Relaxed structures: Pbcn FeAl3Si2(001) on P42/mnm GeO2(110)

1 cell of FeAl3Si2(001) on 2 of GeO2(110), with [100] along [001]; the film is strained by +3.5% and −4.3% in the plane and +0.6% along its normal. The learned potential PET-MAD placed the film on the substrate, for up to three pairs of terminations. DFT then relaxed up to 6 Å on each side of the interface, with the rest of the substrate held and the rest of the film rigid, and the same atoms of each slab alone.

The interface (18 Al, 6 Fe, 24 Ge, 48 O and 12 Si atoms), relaxed in r2SCAN+rVV10:
108
Lattice="5.7505 0 0 0 6.2219 0 0 0 44.8" pbc="T T F"
O 2.872 0.003 6.512
O 5.748 0.003 6.512
O 1.437 1.957 7.611
O 4.312 1.957 7.611
O 1.436 4.259 7.601
O 4.311 4.259 7.601
Ge 1.435 6.22 7.587
Ge 4.31 6.22 7.587
Ge 2.874 3.109 7.897
Ge 5.749 3.109 7.897
O 0 6.217 8.952
O 2.876 6.217 8.952
O 2.875 3.111 9.694
O 5.75 3.111 9.694
Ge 0 6.221 10.825
Ge 2.875 6.221 10.825
O 1.437 1.223 10.878
O 4.312 1.223 10.878
Ge 1.437 3.11 10.933
Ge 4.313 3.11 10.933
O 1.438 4.997 10.883
O 4.313 4.997 10.883
O 0 3.111 12.09
O 2.875 3.111 12.09
O 0 0 12.781
O 2.875 0 12.781
Ge 1.438 0 13.991
Ge 4.313 0 13.991
O 1.438 1.901 13.991
O 4.313 1.901 13.991
Ge 0 3.111 13.991
Ge 2.875 3.111 13.991
O 1.438 4.321 13.991
O 4.313 4.321 13.991
O 0 0 15.201
O 2.875 0 15.201
O 0 3.111 15.892
O 2.875 3.111 15.892
Ge 0 0 17.102
Ge 2.875 0 17.102
O 1.438 1.21 17.102
O 4.313 1.21 17.102
Ge 1.438 3.111 17.102
Ge 4.313 3.111 17.102
O 1.438 5.012 17.102
O 4.313 5.012 17.102
O 0 3.111 18.312
O 2.875 3.111 18.312
O 0 0 19.003
O 2.875 0 19.003
O 1.428 1.912 20.198
O 4.324 1.918 20.242
Ge 0.014 3.112 20.161
Ge 2.866 3.104 20.178
O 1.435 4.317 20.222
Ge 1.454 0.008 20.251
Ge 4.266 0.002 20.26
O 4.317 4.301 20.28
O 2.844 0.029 21.412
O 5.715 0.013 21.508
O 2.852 3.031 22.136
O 0.105 3.094 22.118
Ge 4.375 3.259 23.063
O 4.086 5.015 23.225
Ge 5.611 0.078 23.391
O 1.44 1.136 23.402
Ge 1.519 2.941 23.398
O 4.293 1.426 23.648
O 1.451 4.766 23.715
Ge 2.765 6.076 24.057
O 5.531 3.252 24.635
O 2.694 2.889 24.904
Al 0.366 4.916 25.431
Al 4.314 2.056 25.477
Al 2.015 2.78 26.668
Al 3.054 5.891 26.674
Si 0.316 0.889 27.039
Si 4.71 4.032 27.314
Fe 4.005 1.814 27.818
Fe 1.059 4.917 27.781
Si 2.073 0.778 28.756
Si 2.919 3.892 28.81
Al 0.374 2.696 28.946
Al 4.739 5.952 28.94
Al 3.973 1.939 30.211
Al 1.043 5.024 30.205
Al 1.87 1.031 31.469
Al 3.17 4.158 31.473
Si 0.153 2.959 31.656
Si 4.887 6.082 31.653
Fe 3.956 1.958 32.552
Fe 1.079 5.068 32.552
Si 2.014 2.968 33.452
Si 3.027 6.072 33.453
Al 0.297 1.046 33.631
Al 4.742 4.149 33.637
Al 3.939 1.902 34.901
Al 1.091 5.028 34.903
Al 1.816 2.728 36.157
Al 3.225 5.828 36.16
Si 0.112 0.797 36.331
Si 4.924 3.897 36.336
Fe 3.915 1.794 37.235
Fe 1.126 4.906 37.237
Si 1.954 0.811 38.015
Si 3.077 3.919 38.024
Al 0.211 2.712 38.311
Al 4.836 5.827 38.312

The strained slab of Pbcn FeAl3Si2(001) alone (18 Al, 6 Fe and 12 Si atoms), relaxed in r2SCAN+rVV10:
36
Lattice="5.7505 0 0 0 6.2219 0 0 0 25.92" pbc="T T F"
Al 4.334 1.912 6.504
Al 0.612 4.994 6.508
Al 1.905 2.719 7.744
Al 3.014 5.834 7.745
Si 0.193 0.838 8.141
Si 4.726 3.96 8.147
Fe 3.937 1.826 8.982
Fe 0.98 4.937 8.99
Si 2.01 0.781 9.834
Si 2.906 3.895 9.832
Al 0.284 2.748 10.017
Al 4.635 5.866 10.021
Al 3.92 1.923 11.308
Al 0.991 5.021 11.311
Al 1.812 1.057 12.574
Al 3.112 4.184 12.579
Si 0.095 2.985 12.761
Si 4.83 6.109 12.759
Fe 3.898 1.984 13.657
Fe 1.021 5.095 13.658
Si 1.956 2.995 14.557
Si 2.969 6.098 14.558
Al 0.239 1.072 14.737
Al 4.684 4.176 14.743
Al 3.881 1.929 16.006
Al 1.033 5.055 16.008
Al 1.758 2.755 17.262
Al 3.167 5.855 17.266
Si 0.054 0.823 17.437
Si 4.866 3.923 17.441
Fe 3.857 1.821 18.34
Fe 1.068 4.932 18.342
Si 1.896 0.837 19.121
Si 3.019 3.945 19.13
Al 0.153 2.738 19.417
Al 4.778 5.853 19.417

The interface (18 Al, 6 Fe, 24 Ge, 48 O and 12 Si atoms), relaxed in r2SCAN+rVV10:
108
Lattice="5.7505 0 0 0 6.2219 0 0 0 48" pbc="T T F"
O 2.872 0.003 7.427
O 5.748 0.003 7.427
O 1.437 1.957 8.525
O 4.312 1.957 8.525
O 1.436 4.259 8.516
O 4.311 4.259 8.516
Ge 1.435 6.22 8.502
Ge 4.31 6.22 8.502
Ge 2.874 3.109 8.812
Ge 5.749 3.109 8.812
O 0 6.217 9.867
O 2.876 6.217 9.867
O 2.875 3.111 10.609
O 5.75 3.111 10.609
Ge 0 6.221 11.74
Ge 2.875 6.221 11.74
O 1.437 1.223 11.793
O 4.312 1.223 11.793
Ge 1.437 3.11 11.848
Ge 4.313 3.11 11.848
O 1.438 4.997 11.797
O 4.313 4.997 11.797
O 0 3.111 13.005
O 2.875 3.111 13.005
O 0 0 13.696
O 2.875 0 13.696
Ge 1.438 0 14.906
Ge 4.313 0 14.906
O 1.438 1.901 14.906
O 4.313 1.901 14.906
Ge 0 3.111 14.906
Ge 2.875 3.111 14.906
O 1.438 4.321 14.906
O 4.313 4.321 14.906
O 0 0 16.116
O 2.875 0 16.116
O 0 3.111 16.807
O 2.875 3.111 16.807
Ge 0 0 18.017
Ge 2.875 0 18.017
O 1.438 1.21 18.017
O 4.313 1.21 18.017
Ge 1.438 3.111 18.017
Ge 4.313 3.111 18.017
O 1.438 5.012 18.017
O 4.313 5.012 18.017
O 0 3.111 19.227
O 2.875 3.111 19.227
O 0 0 19.918
O 2.875 0 19.918
Ge 1.485 0.007 21.145
Ge 4.262 0.004 21.139
O 1.431 1.915 21.146
O 4.314 1.915 21.14
Ge 2.872 3.107 21.14
Ge 5.749 3.106 21.118
O 1.429 4.312 21.184
O 4.316 4.309 21.185
O 2.876 0.019 22.325
O 5.737 0.036 22.329
O 2.866 3.035 23.126
O 5.745 3.045 23.091
Ge 0.002 6.166 24.089
Ge 1.419 3.031 24.34
Ge 4.304 3.202 24.257
O 4.314 5.032 24.341
O 1.359 4.957 24.425
O 1.406 1.129 24.46
O 4.489 1.18 24.769
Ge 2.76 6.071 25.156
O 2.844 3.089 25.594
O 5.713 3.131 25.559
Al 5.055 1.75 26.509
Al 2.579 2.948 27.481
Al 3.416 5.778 27.688
Si 0.776 0.66 28.055
Si 5.245 4.036 28.097
Fe 4.421 1.763 28.75
Fe 1.511 4.834 28.863
Si 2.514 0.732 29.729
Al 0.807 2.651 29.759
Si 3.433 3.82 29.751
Al 5.154 5.822 29.915
Al 4.451 1.875 31.145
Al 1.503 4.906 31.162
Al 2.331 0.951 32.418
Al 3.631 4.077 32.422
Si 0.614 2.879 32.605
Si 5.348 6.002 32.602
Fe 4.416 1.878 33.501
Fe 1.539 4.988 33.501
Si 2.475 2.888 34.401
Si 3.487 5.991 34.402
Al 0.757 0.965 34.58
Al 5.202 4.069 34.587
Al 4.389 1.816 35.838
Al 1.551 4.934 35.867
Al 3.706 5.741 37.117
Al 2.304 2.644 37.153
Si 0.574 0.708 37.301
Si 5.376 3.789 37.342
Fe 4.409 1.705 38.138
Fe 1.576 4.827 38.204
Si 2.406 0.679 38.989
Si 3.501 3.882 39.067
Al 5.327 5.751 39.347
Al 0.727 2.677 39.369
Al 4.103 1.831 40.567

The strained slab of Pbcn FeAl3Si2(001) alone (18 Al, 6 Fe and 12 Si atoms), relaxed in r2SCAN+rVV10:
36
Lattice="5.7505 0 0 0 6.2219 0 0 0 28" pbc="T T F"
Al 4.728 1.848 6.914
Al 2.32 2.668 8.196
Al 3.455 5.725 8.185
Si 5.28 3.903 8.447
Si 0.664 0.701 8.507
Fe 4.375 1.71 9.342
Fe 1.475 4.826 9.309
Si 2.466 0.697 10.206
Si 3.434 3.799 10.175
Al 0.711 2.656 10.357
Al 5.135 5.766 10.376
Al 1.491 4.905 11.646
Al 4.397 1.815 11.657
Al 2.293 0.944 12.918
Al 3.593 4.07 12.923
Si 0.576 2.872 13.105
Si 5.31 5.995 13.103
Fe 4.378 1.871 14.001
Fe 1.502 4.981 14.002
Si 2.437 2.881 14.901
Si 3.449 5.984 14.902
Al 0.72 0.958 15.081
Al 5.165 4.062 15.087
Al 4.351 1.809 16.339
Al 1.513 4.926 16.368
Al 3.668 5.734 17.618
Al 2.266 2.637 17.653
Si 0.536 0.701 17.802
Si 5.338 3.782 17.842
Fe 4.371 1.698 18.638
Fe 1.539 4.82 18.705
Si 2.369 0.672 19.49
Si 3.464 3.875 19.567
Al 5.29 5.744 19.848
Al 0.689 2.67 19.869
Al 4.065 1.824 21.068

The interface (18 Al, 6 Fe, 24 Ge, 48 O and 12 Si atoms), relaxed in r2SCAN+rVV10:
108
Lattice="5.7505 0 0 0 6.2219 0 0 0 46.08" pbc="T T F"
O 2.872 0.003 6.608
O 5.748 0.003 6.608
O 1.437 1.957 7.707
O 4.312 1.957 7.707
O 1.436 4.259 7.698
O 4.311 4.259 7.698
Ge 1.435 6.22 7.683
Ge 4.31 6.22 7.683
Ge 2.874 3.109 7.993
Ge 5.749 3.109 7.993
O 0 6.217 9.049
O 2.876 6.217 9.049
O 2.875 3.111 9.79
O 5.75 3.111 9.79
Ge 0 6.221 10.921
Ge 2.875 6.221 10.921
O 1.437 1.223 10.974
O 4.312 1.223 10.974
Ge 1.437 3.11 11.03
Ge 4.313 3.11 11.03
O 1.438 4.997 10.979
O 4.313 4.997 10.979
O 0 3.111 12.186
O 2.875 3.111 12.186
O 0 0 12.877
O 2.875 0 12.877
Ge 1.438 0 14.087
Ge 4.313 0 14.087
O 1.438 1.901 14.087
O 4.313 1.901 14.087
Ge 0 3.111 14.087
Ge 2.875 3.111 14.087
O 1.438 4.321 14.087
O 4.313 4.321 14.087
O 0 0 15.297
O 2.875 0 15.297
O 0 3.111 15.988
O 2.875 3.111 15.988
Ge 0 0 17.198
Ge 2.875 0 17.198
O 1.438 1.21 17.198
O 4.313 1.21 17.198
Ge 1.438 3.111 17.198
Ge 4.313 3.111 17.198
O 1.438 5.012 17.198
O 4.313 5.012 17.198
O 0 3.111 18.408
O 2.875 3.111 18.408
O 0 0 19.099
O 2.875 0 19.099
Ge 1.398 0 20.314
Ge 4.352 0 20.314
O 1.442 1.91 20.331
O 4.309 1.909 20.331
Ge 0 3.111 20.328
Ge 2.876 3.11 20.302
O 1.442 4.312 20.333
O 4.309 4.313 20.331
O 2.874 0 21.468
O 0 6.221 21.531
O 0.001 3.111 22.262
O 2.877 3.103 22.269
Ge 2.873 6.217 23.233
O 1.509 1.206 23.545
O 4.244 1.202 23.531
Ge 1.449 3.116 23.456
Ge 4.313 3.099 23.467
O 1.5 5.015 23.535
O 4.242 5.005 23.533
Ge 5.746 6.211 23.932
O 0.018 3.094 24.677
O 2.897 3.133 24.776
Al 0.227 2.705 26.445
Al 5.569 6.129 26.413
Si 2.869 3.14 26.525
Si 2.248 0.636 26.982
Fe 4.21 1.598 27.705
Fe 1.442 4.662 27.669
Si 5.203 3.684 28.603
Al 3.605 5.531 28.588
Si 0.44 0.584 28.703
Al 2.1 2.515 28.859
Al 4.244 1.638 30.04
Al 1.464 4.801 30.02
Al 0.623 0.805 31.318
Al 5.118 3.901 31.296
Si 2.363 2.748 31.503
Si 3.379 5.846 31.505
Fe 4.305 1.734 32.402
Fe 1.431 4.845 32.401
Si 0.502 2.737 33.302
Si 5.24 5.856 33.301
Al 2.217 0.815 33.487
Al 3.523 3.933 33.48
Al 1.402 4.785 34.75
Al 4.329 1.685 34.752
Al 0.722 2.482 36.018
Al 5.014 5.596 36.016
Si 2.426 0.528 36.217
Si 3.308 3.643 36.219
Fe 4.341 1.564 37.09
Fe 1.396 4.674 37.087
Si 0.571 0.573 37.858
Si 5.165 3.684 37.864
Al 2.303 2.501 38.313
Al 3.439 5.609 38.311
Al 0.96 4.815 39.548
Al 4.783 1.691 39.554

The strained slab of Pbcn FeAl3Si2(001) alone (18 Al, 6 Fe and 12 Si atoms), relaxed in r2SCAN+rVV10:
36
Lattice="5.7505 0 0 0 6.2219 0 0 0 25.92" pbc="T T F"
Al 0.51 2.446 6.498
Al 5.218 5.556 6.498
Si 2.288 0.554 6.807
Si 3.438 3.664 6.806
Fe 4.262 1.522 7.601
Fe 1.464 4.633 7.6
Si 0.461 0.514 8.486
Si 5.266 3.622 8.486
Al 2.18 2.46 8.634
Al 3.547 5.567 8.632
Al 4.278 1.616 9.915
Al 1.446 4.734 9.913
Al 0.63 0.751 11.164
Al 5.103 3.854 11.164
Si 2.357 2.693 11.363
Si 3.373 5.792 11.365
Fe 4.299 1.679 12.262
Fe 1.426 4.791 12.261
Si 0.497 2.683 13.162
Si 5.235 5.801 13.161
Al 2.212 0.76 13.347
Al 3.518 3.879 13.341
Al 4.323 1.631 14.612
Al 1.396 4.731 14.61
Al 0.717 2.428 15.879
Al 5.009 5.542 15.876
Si 2.42 0.474 16.077
Si 3.302 3.589 16.079
Fe 1.391 4.62 16.947
Fe 4.335 1.51 16.951
Si 0.565 0.519 17.718
Si 5.16 3.629 17.724
Al 2.298 2.447 18.173
Al 3.433 5.555 18.171
Al 4.777 1.637 19.414
Al 0.954 4.761 19.409
